Relaxed surfaces of Ga4ZnCu11 (Pm-3m)

Miller indices refer to the conventional cell with roughly a = 5.8 Å. A slab's termination, or an adsorbate's site, needn't be the most stable one. Unless it was free, the lattice is the bulk crystal's, which may come from another functional.

A (110) slab with CH3 added as an adsorbate (1 C, 66 Cu, 24 Ga, 3 H and 6 Zn atoms), relaxed in RPBE with the first 48 atoms held:
100
Lattice="5.9702 8.4431 0 -5.9702 8.4431 0 0 0 24.7087" pbc="T T F"
Ga 0 4.222 5.566
Zn -2.985 8.443 5.625
Zn 2.985 8.443 5.625
Ga 0 12.665 5.566
Ga 0 0 5.68
Ga 0 8.443 5.68
Cu -1.41 2.117 5.855
Cu 1.41 2.117 5.855
Cu -2.985 4.222 5.923
Cu 2.985 4.222 5.923
Cu -1.41 6.326 5.855
Cu 1.41 6.326 5.855
Cu -1.41 10.56 5.855
Cu 1.41 10.56 5.855
Cu -1.41 14.769 5.855
Cu 1.41 14.769 5.855
Cu -1.393 4.222 7.907
Cu 1.393 4.222 7.907
Ga -2.985 6.303 7.87
Ga 2.985 6.303 7.87
Cu -4.453 8.443 7.936
Cu -1.517 8.443 7.936
Cu 1.517 8.443 7.936
Cu 4.453 8.443 7.936
Ga -2.985 10.584 7.87
Ga 2.985 10.584 7.87
Cu -1.393 12.665 7.907
Cu 1.393 12.665 7.907
Cu 0 2.059 7.997
Cu 0 6.384 7.997
Cu 0 10.502 7.997
Cu 0 14.827 7.997
Ga 0 0 10.042
Cu -1.482 2.096 10.042
Cu 1.482 2.096 10.042
Zn -2.985 4.222 10.042
Ga 0 4.222 10.042
Zn 2.985 4.222 10.042
Cu -4.488 6.347 10.042
Cu -1.482 6.347 10.042
Cu 1.482 6.347 10.042
Cu 4.488 6.347 10.042
Cu -2.985 8.443 10.042
Ga 0 8.443 10.042
Cu 2.985 8.443 10.042
Cu -1.482 10.539 10.042
Cu 1.482 10.539 10.042
Ga 0 12.665 10.042
Cu 1.376 4.514 12.122
Cu 1.521 8.566 12.141
Cu -1.508 8.743 12.103
Cu 4.426 8.798 12.054
Ga -3.07 10.78 12.128
Ga 2.846 10.815 12.127
Cu 1.362 13.034 12.065
Cu -0.156 15.11 12.114
Cu -1.329 4.288 12.25
Ga -2.805 6.425 12.193
Ga 3.049 6.467 12.15
Cu -0.108 6.589 12.182
Cu -4.328 8.513 12.218
Cu 0.149 10.729 12.236
Cu -1.38 12.807 12.171
Cu 0.2 2.212 12.283
Cu -4.552 6.444 14.045
Cu 2.92 4.208 14.083
Cu -1.545 10.603 14.123
Cu 4.348 10.67 14.114
Cu 2.823 12.727 14.067
Cu 1.476 6.335 14.218
Zn 3.121 8.346 14.196
Ga 5.9 8.53 14.188
Ga -0.024 8.427 14.256
Ga 0.147 12.565 14.315
Cu -1.446 14.625 14.315
Zn -2.722 8.275 14.409
Cu 1.661 10.409 14.428
Ga 0.209 4.059 14.454
Cu -1.337 6.098 14.454
Cu -4.215 10.364 14.452
Cu -0.128 1.938 16.183
Cu -1.684 4.056 16.155
Cu -4.524 8.29 16.245
Cu 1.668 8.281 16.248
Cu -0.1 10.26 16.222
Cu -1.533 12.419 16.205
Cu 0.14 14.443 16.277
Cu 1.834 3.764 16.387
Ga -3.237 6.071 16.373
Cu 4.544 8.085 16.356
Cu 1.636 12.218 16.371
Cu 0.32 6.001 16.51
Ga 2.998 6.054 16.496
Cu -1.271 7.88 16.616
Ga -2.676 10.125 16.665
Ga 3.239 10.259 16.688
C -0.392 7.017 18.362
H -0.049 5.995 18.626
H 0.312 7.727 18.809
H -1.37 7.114 18.86

A (110) slab (66 Cu, 24 Ga and 6 Zn atoms), relaxed in RPBE with the first 48 atoms held:
96
Lattice="5.9702 8.4431 0 -5.9702 8.4431 0 0 0 24.7087" pbc="T T F"
Ga -2.985 6.336 5.604
Ga 2.985 6.336 5.604
Ga -2.985 10.551 5.604
Ga 2.985 10.551 5.604
Cu -4.416 8.443 5.839
Cu -1.555 8.443 5.839
Cu 1.555 8.443 5.839
Cu 4.416 8.443 5.839
Cu 0 2.123 5.933
Cu -1.601 4.222 5.884
Cu 1.601 4.222 5.884
Cu 0 6.32 5.933
Cu 0 10.566 5.933
Cu -1.601 12.665 5.884
Cu 1.601 12.665 5.884
Cu 0 14.763 5.933
Ga 0 0 7.883
Ga 0 4.222 7.855
Ga 0 8.443 7.883
Ga 0 12.665 7.855
Cu -2.985 4.222 8.032
Cu 2.985 4.222 8.032
Cu -4.433 6.319 7.955
Cu -1.537 6.319 7.955
Cu 1.537 6.319 7.955
Cu 4.433 6.319 7.955
Zn -2.985 8.443 7.965
Zn 2.985 8.443 7.965
Cu -4.433 10.568 7.955
Cu -1.537 10.568 7.955
Cu 1.537 10.568 7.955
Cu 4.433 10.568 7.955
Cu -1.482 4.222 10.042
Cu 1.482 4.222 10.042
Cu -1.482 12.665 10.042
Cu 1.482 12.665 10.042
Cu 0 2.111 10.056
Ga -2.985 6.332 10.056
Cu 0 6.332 10.056
Ga 2.985 6.332 10.056
Cu -4.488 8.443 10.071
Cu -1.482 8.443 10.071
Cu 1.482 8.443 10.071
Cu 4.488 8.443 10.071
Ga -2.985 10.554 10.056
Cu 0 10.554 10.056
Ga 2.985 10.554 10.056
Cu 0 14.775 10.056
Cu 1.455 6.052 12.118
Cu -3.122 8.05 12.131
Cu -1.628 10.146 12.084
Cu 4.451 10.243 12.138
Cu -4.464 10.274 12.144
Ga -0.072 12.271 12.084
Cu 1.386 14.392 12.1
Cu -1.447 14.497 12.136
Ga 0.026 16.618 12.149
Ga -0.019 3.956 12.158
Cu 2.971 8.127 12.174
Zn -2.97 12.431 12.159
Zn -2.831 4.102 12.263
Cu -1.323 6.209 12.286
Ga 0.166 8.32 12.258
Cu 1.709 10.385 12.278
Cu -1.637 8.296 14.14
Cu -0.152 10.386 14.091
Cu 1.295 12.511 14.149
Cu 0.014 2.193 14.188
Cu 1.518 4.27 14.235
Ga -3.165 6.247 14.245
Cu 4.555 8.501 14.231
Cu 0.027 14.806 14.219
Ga 3.051 6.383 14.256
Cu -4.521 8.513 14.308
Ga -2.947 10.551 14.283
Cu -1.413 12.678 14.266
Cu 0.307 6.606 14.351
Cu 1.803 8.708 14.442
Cu -1.168 4.512 14.482
Ga 3.273 10.807 14.484
Cu -1.527 6.486 16.222
Cu 1.288 10.742 16.188
Cu 2.816 12.869 16.174
Cu 1.582 2.456 16.319
Cu 3.089 4.604 16.322
Cu -1.426 10.861 16.323
Cu -4.552 6.67 16.385
Cu 4.606 6.719 16.366
Ga -0.106 8.622 16.363
Cu -1.068 2.715 16.462
Cu 1.827 6.894 16.455
Ga 0.082 0.403 16.62
Zn -2.931 8.693 16.598
Ga 0.032 12.968 16.553
Ga 0.434 4.774 16.663
Zn 3.301 8.996 16.68

A (110) slab (66 Cu, 24 Ga and 6 Zn atoms), relaxed in RPBE with the first 48 atoms held:
96
Lattice="5.9702 8.4431 0 -5.9702 8.4431 0 0 0 24.7087" pbc="T T F"
Ga 0 4.222 5.566
Zn -2.985 8.443 5.625
Zn 2.985 8.443 5.625
Ga 0 12.665 5.566
Ga 0 0 5.68
Ga 0 8.443 5.68
Cu -1.41 2.117 5.855
Cu 1.41 2.117 5.855
Cu -2.985 4.222 5.923
Cu 2.985 4.222 5.923
Cu -1.41 6.326 5.855
Cu 1.41 6.326 5.855
Cu -1.41 10.56 5.855
Cu 1.41 10.56 5.855
Cu -1.41 14.769 5.855
Cu 1.41 14.769 5.855
Cu -1.393 4.222 7.907
Cu 1.393 4.222 7.907
Ga -2.985 6.303 7.87
Ga 2.985 6.303 7.87
Cu -4.453 8.443 7.936
Cu -1.517 8.443 7.936
Cu 1.517 8.443 7.936
Cu 4.453 8.443 7.936
Ga -2.985 10.584 7.87
Ga 2.985 10.584 7.87
Cu -1.393 12.665 7.907
Cu 1.393 12.665 7.907
Cu 0 2.059 7.997
Cu 0 6.384 7.997
Cu 0 10.502 7.997
Cu 0 14.827 7.997
Ga 0 0 10.042
Cu -1.482 2.096 10.042
Cu 1.482 2.096 10.042
Zn -2.985 4.222 10.042
Ga 0 4.222 10.042
Zn 2.985 4.222 10.042
Cu -4.488 6.347 10.042
Cu -1.482 6.347 10.042
Cu 1.482 6.347 10.042
Cu 4.488 6.347 10.042
Cu -2.985 8.443 10.042
Ga 0 8.443 10.042
Cu 2.985 8.443 10.042
Cu -1.482 10.539 10.042
Cu 1.482 10.539 10.042
Ga 0 12.665 10.042
Cu 1.386 4.568 12.085
Ga -2.854 6.475 12.144
Ga 3.106 6.487 12.135
Cu -1.5 8.786 12.072
Cu 4.47 8.794 12.073
Ga -3.107 10.785 12.145
Ga 2.859 10.793 12.139
Cu 1.379 13.018 12.08
Cu -1.383 4.33 12.214
Cu -0.153 6.611 12.183
Cu -4.434 8.542 12.156
Cu 1.526 8.551 12.151
Cu 0.164 10.736 12.244
Cu -1.396 12.78 12.204
Cu -0.161 15.06 12.181
Cu 0.177 2.285 12.26
Cu 2.854 4.241 14.095
Cu -4.472 6.426 14.093
Cu 1.51 6.418 14.1
Cu -1.565 10.661 14.127
Cu 4.388 10.673 14.123
Cu 2.842 12.695 14.089
Zn -2.834 8.385 14.231
Zn 3.123 8.398 14.225
Ga -0.051 8.474 14.247
Ga 5.914 8.485 14.246
Ga 0.157 4.142 14.366
Cu -1.479 6.177 14.419
Cu 1.641 10.439 14.447
Ga 0.144 12.6 14.351
Cu -1.499 14.633 14.411
Cu -4.307 10.431 14.468
Cu -0.156 1.909 16.23
Cu -1.626 4.098 16.195
Cu -0.136 10.341 16.244
Cu -1.604 12.535 16.199
Cu 0.233 6.037 16.289
Cu -4.416 8.334 16.265
Cu 1.561 8.321 16.269
Cu 0.215 14.501 16.282
Cu 1.707 3.824 16.394
Cu -1.458 8.047 16.397
Cu 4.491 8.065 16.388
Cu 1.679 12.285 16.382
Ga -3.148 6.122 16.548
Ga 2.834 6.112 16.562
Ga -2.721 10.263 16.673
Ga 3.218 10.28 16.664
